Relaxed point defects in Pb2Ti3O8 (C2/m)

Each is one defect in a periodic cell, named by the atoms that it adds and removes. Nearby atoms may have rearranged, and its site needn't be the most stable one. Unless it was free, the lattice is the bulk crystal's, which may come from another functional.

O in place of one Pb atom (O41Pb9Ti15, charge -1, atomic moments summing to 0.9 μB), loosely relaxed in r2SCAN+rVV10:
65
Lattice="-7.8604 -2.9997 4.7953 2.5996 -2.9997 9.6759 -6.1068 8.9991 -0.0285" pbc="T T T"
O -1.306 1.39 0.476
O -5.698 3.07 1.885
O -5.807 6.022 2.161
Ti -7.066 4.554 2.346
Ti -7.037 7.457 2.418
O -2.143 3.018 2.539
O -8.325 5.978 2.504
O -2.238 0.01 2.858
Pb -4.03 3.103 3.992
Pb -10.128 5.926 4.027
O -0.7 -1.429 4.301
O -6.397 1.729 4.3
O -6.553 4.432 4.264
O -6.492 -1.675 4.374
Ti -1.942 0.027 4.778
Ti -7.697 3.006 4.854
O -3.196 1.385 5.321
O -9.068 1.615 5.306
O -3.015 4.766 5.346
O -3.233 -1.328 5.356
O -9.102 4.337 5.362
Pb -11.796 3.018 5.62
Pb -5.651 6.128 5.576
Pb -5.515 0.027 5.691
O -7.581 -3.029 6.731
O -1.446 0.053 6.694
O -7.395 2.949 6.729
O -7.488 6.046 7.032
O -7.472 -0.041 7.079
Ti -8.703 -1.463 7.225
Ti -8.741 1.416 7.151
Ti -2.646 4.46 7.214
Ti -8.786 4.591 7.221
Ti -2.695 -1.565 7.251
Ti -2.604 1.57 7.252
O -3.857 -3.019 7.429
O -3.892 3.062 7.353
O -3.912 0.059 7.733
O -9.89 2.946 7.741
O -3.837 6.069 7.708
Pb 0.384 0.034 8.845
Pb -5.807 2.975 8.797
O -8.461 -1.656 9.083
O -2.201 -1.306 9.095
O -2.247 1.435 9.117
O -8.181 4.321 9.111
O -8.188 1.561 9.153
O -5.779 -4.201 9.54
Ti -3.561 -0.037 9.649
Ti -9.37 2.902 9.632
Ti -3.599 5.954 9.651
O -10.718 4.524 10.11
O -4.907 4.667 10.124
O -4.734 -1.382 10.23
O -4.896 1.313 10.165
Pb -1.191 -2.949 10.438
Pb -7.267 -0.244 10.386
O -9.193 3.092 11.559
O -9.225 0.03 11.807
O -3.02 -2.973 11.969
Ti -4.33 -1.525 12.042
Ti -4.241 -4.392 12.261
O -5.536 -2.995 12.36
O -5.596 -0.022 12.574
O -10.114 1.617 13.929

O in place of one Pb atom (O41Pb9Ti15, charge -3, atomic moments summing to 0.9 μB), loosely relaxed in r2SCAN+rVV10:
65
Lattice="-7.8604 -2.9997 4.7953 2.5996 -2.9997 9.6759 -6.1068 8.9991 -0.0285" pbc="T T T"
O -1.249 1.414 0.396
O -5.705 3.081 1.854
O -5.794 6.009 2.02
Ti -7.105 7.488 2.239
Ti -6.984 4.565 2.352
O -8.323 5.989 2.417
O -2.107 3.023 2.476
O -2.109 0.025 2.817
Pb -3.931 2.986 3.999
Pb -10.037 5.993 4.019
O -0.6 -1.527 4.109
O -6.53 4.452 4.209
O -6.406 -1.738 4.27
O -6.328 1.74 4.297
Ti -7.669 3.009 4.808
Ti -1.452 -0.049 4.951
O -3.003 -1.33 5.331
O -3.013 1.341 5.317
O -8.998 1.635 5.284
O -9.05 4.347 5.298
O -2.969 4.65 5.292
Pb -11.784 2.958 5.519
Pb -5.519 -0.031 5.568
Pb -5.478 6.271 5.583
O 0.256 -0.255 6.011
O -7.522 -3.006 6.641
O -7.378 3.003 6.718
O -1.573 0.032 6.901
O -7.422 -0.029 6.985
O -7.455 6.057 7.039
Ti -8.715 -1.495 7.143
Ti -2.73 -1.617 7.227
Ti -8.663 1.407 7.17
Ti -2.759 1.591 7.198
Ti -8.736 4.57 7.162
O -3.886 -3.066 7.314
O -3.948 3.074 7.282
O -3.803 6.042 7.647
O -4.027 0.041 7.706
O -9.891 2.979 7.677
Pb 0.446 0.087 8.779
Pb -5.84 2.987 8.79
O -8.389 -1.556 9
O -2.321 -1.351 9.104
O -2.38 1.424 9.125
O -8.205 1.6 9.081
O -8.187 4.34 9.078
Ti -3.635 -0.015 9.604
Ti -9.529 3.017 9.594
O -4.876 4.701 10.024
O -4.976 1.277 10.161
O -10.758 4.362 10.171
Pb -1.198 -2.917 10.342
O -4.811 -1.385 10.259
Pb -7.252 -0.151 10.406
O -9.122 2.93 11.544
O -2.983 -2.98 11.867
O -9.243 -0.038 11.863
Ti -4.248 -4.432 11.995
Ti -4.303 -1.529 12.022
Ti -10.422 1.45 11.977
O -5.425 -3.008 12.464
O -5.582 -0.054 12.577
O -10.096 1.579 13.895
Ti -5.217 -5.96 14.394

Ti in place of one O atom (O39Pb10Ti16, charge +2), loosely relaxed in r2SCAN+rVV10:
65
Lattice="-7.8604 -2.9997 4.7953 2.5996 -2.9997 9.6759 -6.1068 8.9991 -0.0285" pbc="T T T"
O -0.926 1.399 0.622
O -5.855 2.926 1.9
Ti -7.008 4.524 2.436
O -5.592 5.846 2.457
O -8.113 6.04 2.451
Ti -6.706 7.355 2.53
O -2.136 2.905 2.649
Pb -10.083 7.18 2.668
O -2.029 -0.065 2.948
Pb -3.977 2.93 4.06
O -6.834 1.608 4.218
O -6.773 4.327 4.333
O -12.114 4.858 4.287
O -0.442 -1.472 4.472
Ti -8.07 2.955 4.669
Ti -1.701 -0.067 4.914
Ti -7.57 -2.945 5.012
O -5.961 -1.791 5.094
Ti -10.56 6.038 5.104
O -3.189 -1.43 5.321
O -9.332 1.609 5.329
O -9.509 4.43 5.333
O -2.97 1.366 5.421
O -3.064 4.525 5.465
Pb -11.657 2.834 5.589
Pb -5.725 5.832 5.709
Pb -5.597 0.311 5.84
O -7.626 3.017 6.665
O -1.404 -0.105 6.826
O -7.351 -3.056 6.993
O -7.696 5.957 7.078
Ti -2.697 -1.491 7.246
O -7.453 0.026 7.214
Ti -8.761 1.359 7.21
Ti -8.782 4.41 7.17
Ti -2.582 1.576 7.3
Ti -8.697 -1.531 7.369
O -10.158 2.917 7.632
O -3.971 0.046 7.699
O -3.743 3.069 7.65
O -3.671 6.084 7.968
Pb -5.496 -2.935 8.615
Pb 0.321 -0.18 8.991
Pb -5.575 3.171 8.983
O -2.676 -1.603 9.126
O -2.177 1.147 9.143
O -8.403 1.728 9.064
O -8.756 4.495 9.051
O -8.246 -1.732 9.212
Ti -9.796 2.876 9.505
Ti -3.634 -0.007 9.665
Pb -1.138 -3.03 9.946
O -11.303 4.225 10.049
O -4.827 1.422 10.139
O -5.084 -1.286 10.189
O -4.289 4.543 10.244
Pb -7.261 0.038 10.39
O -9.347 3.079 11.425
Ti -4.695 -4.454 11.775
O -3.356 -3.095 11.784
Ti -4.497 -1.617 12.028
O -9.145 -0.024 11.958
Ti -10.27 1.469 12.147
O -5.847 -3.035 12.233
O -5.799 0.067 12.493

Ti in place of one O atom (O39Pb10Ti16, charge +4), loosely relaxed in r2SCAN+rVV10:
65
Lattice="-7.8604 -2.9997 4.7953 2.5996 -2.9997 9.6759 -6.1068 8.9991 -0.0285" pbc="T T T"
O -1.311 1.35 0.468
O -5.723 2.984 1.922
O -5.719 5.993 2.301
Ti -7.072 4.644 2.358
Ti -6.895 7.48 2.395
O -8.241 6.075 2.557
O -2.076 2.919 2.861
O -1.998 0.089 2.951
Pb -10.198 5.984 3.935
Pb -4.77 2.969 3.958
O -6.639 1.609 4.248
O -6.562 -1.633 4.273
O -0.372 -1.27 4.339
O -6.643 4.33 4.281
Ti -8.038 2.978 4.711
Ti -1.987 3.097 4.763
Ti -1.832 -0.167 4.854
O -2.841 1.469 5.249
O -9.23 4.329 5.322
O -3.005 4.571 5.329
O -3.124 -1.35 5.368
O -9.241 1.582 5.362
Pb -5.634 -0.022 5.625
Pb -5.597 6.01 5.611
Pb -11.636 2.99 5.712
O -7.438 -2.963 6.725
O -1.369 -0.029 6.745
O -7.478 2.939 6.682
Ti -8.734 -1.461 7.007
O -7.462 -0.024 7.04
O -7.47 5.998 7.002
Ti -8.632 1.516 7.165
Ti -8.727 4.567 7.183
Ti -2.609 -1.571 7.301
Ti -2.575 1.523 7.318
Ti -2.603 4.456 7.29
O -3.858 -3.019 7.455
O -3.816 2.98 7.455
O -9.928 2.993 7.704
O -3.861 5.953 7.713
O -3.817 0.042 7.752
Pb 0.276 -0.022 8.75
Pb -5.773 -3.014 8.818
Pb -5.701 3.016 8.835
O -2.063 1.375 9.108
O -8.229 4.324 9.092
O -2.128 -1.361 9.15
O -8.439 1.468 9.168
Ti -9.57 3.118 9.625
Ti -3.414 0.009 9.682
O -4.755 -1.333 10.122
O -10.918 4.325 10.112
O -4.709 1.394 10.162
O -4.742 4.633 10.189
Pb -6.997 -0.096 10.32
Pb -1.215 -3.034 10.505
O -9.211 0.013 11.542
O -9.225 3.035 11.55
O -3.141 -3.005 11.88
Ti -4.436 -1.643 11.995
Ti -4.375 -4.473 12.071
O -5.676 -3.032 12.132
O -5.709 -0.009 12.498
O -9.974 1.615 13.92
Ti -11.314 2.937 14.416

Ti in place of one O atom (O39Pb10Ti16, charge +6), loosely relaxed in r2SCAN+rVV10:
65
Lattice="-7.8604 -2.9997 4.7953 2.5996 -2.9997 9.6759 -6.1068 8.9991 -0.0285" pbc="T T T"
O -1.411 1.383 0.436
O -5.712 3.048 1.911
Ti -0.971 1.55 2.15
O -5.741 6.023 2.259
Ti -7.033 4.664 2.403
Ti -6.961 7.491 2.388
O -8.246 6.077 2.6
O -2.025 0.127 2.96
O -2.038 2.965 2.98
Pb -10.215 5.952 3.922
Pb -4.664 2.889 3.968
O -6.662 1.591 4.23
O -6.627 -1.633 4.275
O -0.42 -1.254 4.334
O -6.626 4.292 4.255
Ti -8.018 2.947 4.703
Ti -1.911 -0.235 4.88
O -2.64 1.533 5.233
O -9.219 4.311 5.301
O -3.003 4.532 5.271
O -3.206 -1.37 5.361
O -9.233 1.563 5.377
Pb -5.681 -0.051 5.648
Pb -5.605 6.005 5.578
Pb -11.612 2.979 5.734
O -7.511 -2.904 6.703
O -1.397 -0.082 6.728
O -7.471 2.937 6.66
O -7.483 6.008 6.97
O -7.495 -0.067 7.069
Ti -8.704 4.548 7.131
Ti -8.634 1.501 7.157
Ti -2.623 -1.6 7.328
Ti -2.616 1.505 7.286
Ti -2.627 4.464 7.35
O -3.82 2.969 7.406
O -3.861 -3.05 7.456
O -3.827 0.071 7.737
O -9.899 2.986 7.716
O -3.886 5.931 7.709
Pb 0.267 0.03 8.689
Pb -5.706 -3.048 8.802
Pb -5.728 3.033 8.79
O -2.149 -1.344 9.146
O -2.107 1.407 9.103
O -8.195 4.343 9.072
O -8.324 1.527 9.21
Ti -9.516 3.181 9.609
Ti -3.487 5.946 9.636
Ti -3.377 0.038 9.686
Ti -9.665 0.263 9.695
O -4.694 -1.368 10.115
O -10.908 4.326 10.093
O -4.897 1.303 10.187
O -4.804 4.655 10.196
Pb -6.719 -0.14 10.403
Pb -1.189 -3.026 10.503
O -9.274 3.007 11.55
O -9.181 0.088 11.597
O -3.123 -3.044 11.904
Ti -4.383 -1.686 12.006
Ti -4.394 -4.492 12.072
O -5.667 -3.026 12.094
O -5.739 -0.022 12.471
O -10.047 1.606 13.948

Ti in place of one O atom (O39Pb10Ti16, charge +3, atomic moments summing to 0.6 μB), relaxed in r2SCAN+rVV10:
65
Lattice="-7.8604 -2.9997 4.7953 2.5996 -2.9997 9.6759 -6.1068 8.9991 -0.0285" pbc="T T T"
O -0.924 1.383 0.617
O -5.854 2.91 1.926
Ti -7.03 4.528 2.45
O -5.61 5.838 2.487
O -8.138 6.037 2.474
Ti -6.721 7.334 2.54
O -2.132 2.889 2.648
Pb -10.109 7.301 2.573
O -2.033 -0.033 2.978
Pb -3.979 2.915 4.06
O -6.844 1.586 4.238
O -6.781 4.307 4.347
O -12.112 4.877 4.265
O -0.46 -1.477 4.482
Ti -8.059 2.921 4.662
Ti -1.628 0.009 4.863
Ti -7.55 -2.99 5.007
Ti -10.555 6.069 5.028
O -5.967 -1.789 5.1
O -9.352 1.625 5.347
O -3.234 -1.479 5.376
O -2.944 1.353 5.429
O -9.524 4.466 5.365
O -3.085 4.533 5.465
Pb -11.678 2.856 5.603
Pb -5.745 5.826 5.715
Pb -5.582 0.309 5.857
O -7.623 3.01 6.684
O -1.385 -0.115 6.835
O -7.36 -3.07 6.993
O -7.75 5.945 7.077
Ti -2.656 -1.428 7.235
O -7.455 0.028 7.216
Ti -8.789 1.356 7.238
Ti -8.788 4.365 7.151
Ti -8.659 -1.508 7.308
Ti -2.571 1.59 7.315
O -10.164 2.905 7.63
O -3.742 3.057 7.647
O -3.947 0.026 7.717
O -3.691 6.067 7.968
Pb -5.506 -2.934 8.628
Pb 0.318 -0.147 9.004
Pb -5.56 3.128 8.985
O -8.781 4.502 9.045
O -2.58 -1.575 9.135
O -2.157 1.161 9.149
O -8.421 1.729 9.078
O -8.189 -1.74 9.21
Ti -9.809 2.899 9.513
Ti -3.589 -0.02 9.699
Pb -1.04 -3.063 9.768
O -11.338 4.226 10.044
O -5.049 -1.301 10.185
O -4.8 1.406 10.159
O -4.286 4.516 10.249
Pb -7.245 0.057 10.399
O -9.363 3.094 11.423
Ti -4.748 -4.455 11.784
O -3.397 -3.12 11.837
O -9.146 -0.013 11.939
Ti -4.503 -1.625 12.03
Ti -10.288 1.475 12.108
O -5.884 -3.02 12.219
O -5.809 0.051 12.5

Ti in place of one O atom (O39Pb10Ti16, charge +5, atomic moments summing to 0.8 μB), loosely relaxed in r2SCAN+rVV10:
65
Lattice="-7.8604 -2.9997 4.7953 2.5996 -2.9997 9.6759 -6.1068 8.9991 -0.0285" pbc="T T T"
O -1.382 1.378 0.439
O -5.727 3.029 1.912
Ti -0.926 1.54 2.148
O -5.744 6.011 2.258
Ti -7.055 4.658 2.394
Ti -6.932 7.503 2.386
O -8.244 6.079 2.589
O -2.015 0.127 2.957
O -2.021 2.949 2.956
Pb -4.676 2.927 3.95
Pb -10.235 5.95 3.92
O -6.653 1.604 4.237
O -6.591 -1.639 4.275
O -0.419 -1.258 4.338
O -6.635 4.31 4.261
Ti -8.023 2.953 4.707
Ti -1.913 -0.229 4.874
O -2.681 1.517 5.224
O -9.223 4.31 5.314
O -3.008 4.558 5.28
O -3.205 -1.368 5.368
O -9.221 1.562 5.379
Pb -5.665 -0.035 5.628
Pb -5.618 6.017 5.587
Pb -11.633 2.978 5.715
O -7.49 -2.933 6.709
O -1.396 -0.077 6.727
O -7.473 2.938 6.665
O -7.482 6.005 6.98
O -7.468 -0.064 7.059
Ti -8.708 4.553 7.148
Ti -8.626 1.492 7.172
Ti -2.623 -1.586 7.333
Ti -2.594 1.537 7.293
Ti -2.637 4.46 7.32
O -3.845 2.972 7.394
O -3.862 -3.045 7.466
O -3.827 0.049 7.75
O -9.896 2.984 7.714
O -3.897 5.979 7.704
Pb 0.274 0.021 8.703
Pb -5.715 -3.037 8.809
Pb -5.726 3.032 8.801
O -2.125 1.406 9.115
O -8.195 4.337 9.079
O -2.14 -1.346 9.153
O -8.339 1.514 9.208
Ti -9.526 3.171 9.621
Ti -3.467 5.914 9.6
Ti -3.403 0.031 9.677
Ti -9.709 0.238 9.673
O -4.707 -1.375 10.119
O -10.906 4.334 10.095
O -4.9 1.307 10.181
O -4.793 4.648 10.191
Pb -6.764 -0.156 10.411
Pb -1.195 -3.024 10.508
O -9.246 3.029 11.546
O -9.188 0.041 11.587
O -3.119 -3.032 11.901
Ti -4.367 -1.674 12.012
Ti -4.402 -4.499 12.079
O -5.663 -3.018 12.112
O -5.755 -0.009 12.483
O -9.992 1.604 13.945

Ti in place of one Pb atom (O40Pb9Ti16, charge +2), loosely relaxed in r2SCAN+rVV10:
65
Lattice="-7.8604 -2.9997 4.7953 2.5996 -2.9997 9.6759 -6.1068 8.9991 -0.0285" pbc="T T T"
O -1.23 1.384 0.534
O -5.761 2.981 1.86
O -5.71 5.976 2.191
Ti -7.018 4.557 2.368
Ti -6.898 7.426 2.416
O -8.232 6 2.469
O -2.103 2.999 2.567
O -2.186 -0.01 2.865
Pb -10.147 5.967 3.886
Pb -4.025 3.036 3.974
O -6.449 -1.63 4.247
O -6.456 1.664 4.241
O -0.607 -1.409 4.303
O -6.553 4.392 4.262
Ti -7.819 -3.009 4.841
Ti -1.854 -0.001 4.751
Ti -7.786 3.033 4.809
O -3.15 1.348 5.35
O -9.043 1.61 5.324
O -9.187 4.346 5.314
O -3.107 4.692 5.348
O -3.216 -1.375 5.359
Pb -11.686 2.99 5.59
Pb -5.562 6.109 5.574
Pb -5.528 -0.005 5.708
O -1.439 -0.058 6.73
O -7.458 3.076 6.742
O -7.476 -3.003 6.756
O -7.537 6.011 6.976
Ti -8.722 4.529 7.144
Ti -2.637 -1.511 7.156
O -7.428 0.01 7.168
Ti -8.764 1.43 7.211
Ti -2.654 1.56 7.205
Ti -2.609 4.434 7.243
Ti -8.609 -1.436 7.268
O -3.888 3.003 7.445
O -3.976 -3.025 7.58
O -3.898 0.032 7.709
O -9.969 2.948 7.676
O -3.874 6.049 7.741
Pb -5.757 3.001 8.847
Pb 0.402 0.024 8.907
O -8.432 -1.66 9.135
O -2.191 1.304 9.126
O -8.277 1.7 9.143
O -8.54 4.565 9.149
O -2.453 -1.567 9.16
Ti -3.982 -3.007 9.468
Ti -3.503 0.055 9.623
Ti -9.612 2.929 9.611
O -4.874 -1.489 10.105
O -4.862 1.303 10.14
O -10.975 4.483 10.078
O -4.787 4.676 10.146
Pb -7.294 -0.106 10.369
Pb -0.874 -2.971 10.485
O -3.2 -2.991 11.521
O -9.273 3.018 11.527
O -9.245 -0.004 11.813
Ti -4.41 -4.479 12.15
Ti -4.368 -1.533 12.12
O -5.598 -2.986 12.377
O -5.629 -0.01 12.556
O -10.031 1.642 13.913

Pb in place of one O atom (O39Pb11Ti15, charge +2), loosely relaxed in r2SCAN+rVV10:
65
Lattice="-7.8604 -2.9997 4.7953 2.5996 -2.9997 9.6759 -6.1068 8.9991 -0.0285" pbc="T T T"
O -5.61 3.04 1.927
Ti -1.166 1.517 2.037
O -2.324 2.982 2.317
O -5.559 6.081 2.287
Ti -6.905 7.466 2.385
Ti -6.716 4.596 2.52
O -8.056 5.994 2.745
O -2.198 0.047 2.848
Pb -4.13 2.913 3.981
Pb -10.222 5.932 4.088
O -6.603 -1.697 4.233
O -0.439 -1.13 4.272
O -6.475 1.58 4.297
O -6.376 4.297 4.356
Ti -2.039 -0.178 4.765
Ti -7.767 2.923 4.842
O -9.123 1.613 5.229
O -3.22 1.223 5.326
O -9.05 4.347 5.3
O -3.271 4.685 5.3
O -3.139 -1.485 5.394
Pb -11.651 2.987 5.512
Pb -5.545 6.131 5.604
Pb -5.698 -0.115 5.699
O -7.58 -2.915 6.625
O -1.43 -0.039 6.665
O -7.502 2.88 6.756
O -7.646 -0.138 7.104
Ti -8.88 1.416 7.142
Ti -2.745 4.407 7.101
O -7.439 5.962 7.097
Ti -2.691 1.504 7.193
Ti -8.684 4.532 7.182
Ti -2.571 -1.575 7.343
O -3.965 2.942 7.366
O -3.851 -3.047 7.461
O -10.053 2.98 7.598
O -3.934 5.943 7.653
O -3.88 -0.056 7.775
Pb 0.278 0.06 8.698
Pb -5.652 -2.927 8.837
Pb -5.732 2.923 8.809
O -2.093 -1.329 9.14
O -8.611 1.425 9.06
O -2.175 1.378 9.052
O -8.333 4.207 9.067
Pb -8.031 -0.821 9.531
Ti -9.741 2.969 9.516
Ti -3.506 5.864 9.547
Ti -3.472 0.058 9.7
O 1.142 -1.736 9.936
O -10.956 4.383 10.067
O -4.629 -1.386 10.19
O -4.792 4.54 10.165
O -4.719 1.405 10.28
Pb -1.268 -3.115 10.379
Pb -7.087 1.136 11.32
O -9.323 2.947 11.454
O -9.328 -0.058 11.623
O -3.089 -3.064 11.886
Ti -4.347 -4.475 12.036
Ti -4.349 -1.61 12.054
O -5.603 -3.008 12.185
O -5.51 -0.008 12.578
O -10.083 1.577 13.821

Pb in place of one O atom (O39Pb11Ti15, charge +4), loosely relaxed in r2SCAN+rVV10:
65
Lattice="-7.8604 -2.9997 4.7953 2.5996 -2.9997 9.6759 -6.1068 8.9991 -0.0285" pbc="T T T"
O -5.659 3.053 1.903
Ti -1.039 1.473 1.989
O -5.582 6.077 2.351
Ti -6.941 7.464 2.364
Ti -6.672 4.584 2.536
O -2.139 2.887 2.697
O -8.13 5.99 2.699
O -2.068 0.042 2.901
Pb -4.122 2.862 4.011
O -6.58 -1.707 4.239
O -6.656 1.573 4.228
Pb -10.349 5.956 4.177
O -0.432 -1.241 4.325
O -6.476 4.283 4.357
Ti -1.987 -0.323 4.84
Ti -7.903 2.931 4.772
O -2.724 1.4 5.227
O -9.242 1.596 5.284
O -9.177 4.32 5.302
O -3.073 4.576 5.269
O -3.281 -1.43 5.392
Pb -5.729 -0.02 5.602
Pb -11.618 2.93 5.59
Pb -5.579 6.05 5.636
O -7.537 -2.945 6.635
O -1.442 -0.155 6.706
O -7.516 2.892 6.696
O -7.589 -0.123 6.921
O -7.508 5.967 7.042
Ti -8.782 1.408 7.132
Ti -2.623 4.392 7.094
Ti -8.73 4.516 7.172
Ti -2.628 1.462 7.27
O -3.857 2.911 7.279
Ti -2.658 -1.627 7.393
O -3.918 -3.078 7.456
O -10.018 2.936 7.636
O -3.88 5.882 7.649
O -3.893 0.019 7.732
Pb -5.691 3.024 8.629
Pb 0.252 0.027 8.671
Pb -5.761 -2.956 8.85
O -2.158 1.344 9.073
O -8.359 1.514 9.059
O -8.299 4.24 9.053
O -2.229 -1.375 9.17
Ti -9.701 3.005 9.525
Ti -3.456 5.812 9.514
Pb -8.398 -0.656 9.642
Ti -3.577 0.069 9.684
O 1.151 -1.728 9.951
O -10.942 4.334 10.076
O -4.817 -1.289 10.159
O -4.753 1.473 10.234
O -4.771 4.542 10.171
Pb -1.296 -3.095 10.42
Pb -6.912 1.475 11.256
O -9.247 2.959 11.472
O -9.164 -0.042 11.735
O -3.156 -3.027 11.853
Ti -4.362 -4.472 12.021
Ti -4.457 -1.608 12.016
O -5.659 -3.051 12.135
O -5.617 0.026 12.523
O -10.029 1.55 13.856

Pb in place of one O atom (O39Pb11Ti15, charge -2), loosely relaxed in r2SCAN+rVV10:
65
Lattice="-7.8604 -2.9997 4.7953 2.5996 -2.9997 9.6759 -6.1068 8.9991 -0.0285" pbc="T T T"
O -1.42 1.387 0.41
O -5.566 3.059 1.913
O -5.678 6.056 2.173
Ti -0.935 1.566 2.367
O -2.174 3.035 2.445
Ti -6.909 4.554 2.406
Ti -6.981 7.429 2.368
O -8.191 5.949 2.567
O -2.261 0.022 2.835
Pb -4.054 3.004 3.979
Pb -10.116 5.865 4.033
O -0.528 -1.309 4.236
O -6.601 -1.711 4.287
O -6.326 1.652 4.288
O -6.359 4.352 4.274
Ti -1.951 0.047 4.72
Ti -7.696 2.93 4.798
O -3.011 -1.404 5.287
O -3.214 1.315 5.347
O -9.007 1.625 5.28
O -8.873 4.356 5.283
O -3.149 4.706 5.315
Pb -5.549 6.072 5.558
Pb -11.619 3.171 5.666
Pb -5.507 -0.199 5.757
O -7.657 -2.973 6.652
O -1.388 0.099 6.664
O -7.358 2.885 6.747
O -7.479 -0.074 7.048
Pb -4.816 -3.079 7.108
O -7.444 6.013 7.084
Ti -2.462 -1.456 7.248
Ti -8.709 1.404 7.206
Ti -8.497 4.455 7.224
Ti -2.695 4.458 7.229
Ti -2.654 1.576 7.252
O -3.954 3.003 7.368
O -9.931 2.92 7.681
O -3.953 6.018 7.663
O -3.843 0.041 7.759
Pb 0.4 0.13 8.814
Pb -5.752 2.894 8.869
O -8.511 -1.543 9.045
O -2.06 -1.286 9.084
O -2.181 1.434 9.089
O -8.341 1.573 9.129
O -8.255 4.301 9.099
Ti 2.465 -2.991 9.596
Pb -6.217 -2.883 9.579
Ti -9.668 2.99 9.595
Ti -3.407 0.039 9.669
O -4.941 4.634 10.126
O -4.556 -1.387 10.23
O -4.739 1.332 10.205
O -10.842 4.386 10.186
Pb -1.136 -3.007 10.407
Pb -7.431 -0.001 10.468
O -9.246 2.942 11.556
O -9.269 0.048 11.784
O -2.963 -3.059 11.943
Ti -4.239 -4.447 12.091
Ti -4.188 -1.555 12.094
O -5.476 -2.959 12.307
O -5.487 -0.025 12.56
O -10.239 1.591 13.887

Pb in place of one O atom (O39Pb11Ti15, charge +3, atomic moments summing to 0.6 μB), loosely relaxed in r2SCAN+rVV10:
65
Lattice="-7.8604 -2.9997 4.7953 2.5996 -2.9997 9.6759 -6.1068 8.9991 -0.0285" pbc="T T T"
O -5.648 3.054 1.903
Ti -1.13 1.489 2.012
O -5.56 6.08 2.318
O -2.29 2.95 2.415
Ti -6.921 7.454 2.379
Ti -6.687 4.59 2.537
O -8.083 5.993 2.733
O -2.142 0.037 2.862
Pb -4.114 2.899 3.984
O -6.566 -1.699 4.242
Pb -10.307 5.945 4.154
O -0.43 -1.181 4.295
O -6.55 1.588 4.252
O -6.415 4.299 4.362
Ti -2.016 -0.237 4.803
Ti -7.826 2.926 4.818
O -9.159 1.597 5.247
O -2.966 1.329 5.269
O -9.114 4.328 5.301
O -3.197 4.642 5.292
O -3.231 -1.441 5.382
Pb -11.642 2.941 5.547
Pb -5.559 6.097 5.633
Pb -5.731 -0.05 5.676
O -7.561 -2.928 6.637
O -1.429 -0.107 6.678
O -7.512 2.879 6.73
O -7.631 -0.149 7.052
Ti -8.858 1.39 7.145
Ti -2.683 4.397 7.088
O -7.477 5.957 7.067
Ti -2.644 1.496 7.219
Ti -8.703 4.508 7.173
O -3.912 2.925 7.33
O -3.878 -3.068 7.441
Ti -2.613 -1.602 7.366
O -10.039 2.946 7.624
O -3.891 -0.015 7.742
O -3.895 5.913 7.661
Pb 0.264 0.047 8.696
Pb -5.718 2.988 8.713
Pb -5.684 -2.987 8.813
O -8.505 1.439 9.066
O -2.179 1.353 9.062
O -8.316 4.212 9.063
O -2.181 -1.361 9.152
Ti -9.722 2.979 9.525
Ti -3.471 5.839 9.542
Pb -8.069 -0.748 9.628
Ti -3.55 0.068 9.675
O 1.164 -1.724 9.934
O -10.94 4.358 10.079
O -4.752 -1.342 10.167
O -4.772 4.542 10.165
O -4.762 1.432 10.251
Pb -1.289 -3.11 10.395
Pb -7.006 1.369 11.314
O -9.284 2.952 11.471
O -9.242 -0.055 11.682
O -3.123 -3.039 11.859
Ti -4.353 -4.467 12.037
Ti -4.404 -1.6 12.03
O -5.631 -3.024 12.172
O -5.559 0.023 12.551
O -10.049 1.563 13.846

Pb in place of one O atom (O39Pb11Ti15, charge -1, atomic moments summing to 0.7 μB), loosely relaxed in r2SCAN+rVV10:
65
Lattice="-7.8604 -2.9997 4.7953 2.5996 -2.9997 9.6759 -6.1068 8.9991 -0.0285" pbc="T T T"
O -1.377 1.403 0.406
O -5.57 3.045 1.895
O -5.689 6.053 2.159
O -2.159 3.052 2.43
Ti -6.903 4.551 2.397
Ti -6.993 7.428 2.355
O -8.198 5.94 2.556
O -2.257 0.015 2.823
Pb -4.045 3.037 3.964
Pb -10.11 5.837 4.032
O -0.577 -1.333 4.234
O -6.527 -1.737 4.306
O -6.289 1.665 4.316
O -6.341 4.35 4.259
Ti -1.99 0.017 4.711
Ti -7.681 2.948 4.8
O -3.104 -1.408 5.292
O -3.266 1.294 5.325
O -8.983 1.629 5.282
O -8.836 4.37 5.299
O -3.148 4.741 5.31
Pb -11.636 3.131 5.627
Pb -5.559 6.062 5.556
Pb -5.528 -0.101 5.691
O -1.429 0.078 6.648
O -7.639 -2.965 6.67
O -7.32 2.901 6.765
O -7.482 -0.053 7.07
O -7.422 6.04 7.077
Pb -4.867 -3.2 7.171
Ti -8.78 -1.433 7.158
Ti -8.712 1.412 7.206
Ti -2.69 1.564 7.232
Ti -8.43 4.449 7.225
Ti -2.712 4.466 7.214
Ti -2.484 -1.456 7.252
O -3.968 3.008 7.343
O -3.879 0.007 7.744
O -9.894 2.978 7.672
O -3.921 6.05 7.667
Pb 0.424 0.12 8.802
Pb -5.755 2.901 8.894
O -8.55 -1.546 9.049
O -2.077 -1.281 9.081
O -2.239 1.437 9.067
O -8.356 1.58 9.124
O -8.211 4.307 9.112
Ti -3.436 0.028 9.648
Ti -9.649 3.019 9.6
Ti -3.615 6.002 9.574
Pb -6.278 -2.89 9.674
O -4.93 4.652 10.125
O -4.762 1.307 10.213
O -10.805 4.421 10.195
O -4.576 -1.406 10.253
Pb -1.126 -2.981 10.401
Pb -7.46 0.004 10.453
O -9.225 2.941 11.551
O -9.308 0.031 11.758
O -2.931 -3.053 11.974
Ti -4.203 -4.456 12.112
Ti -4.157 -1.564 12.095
O -5.436 -2.969 12.35
O -5.468 -0.04 12.581
O -10.238 1.568 13.876
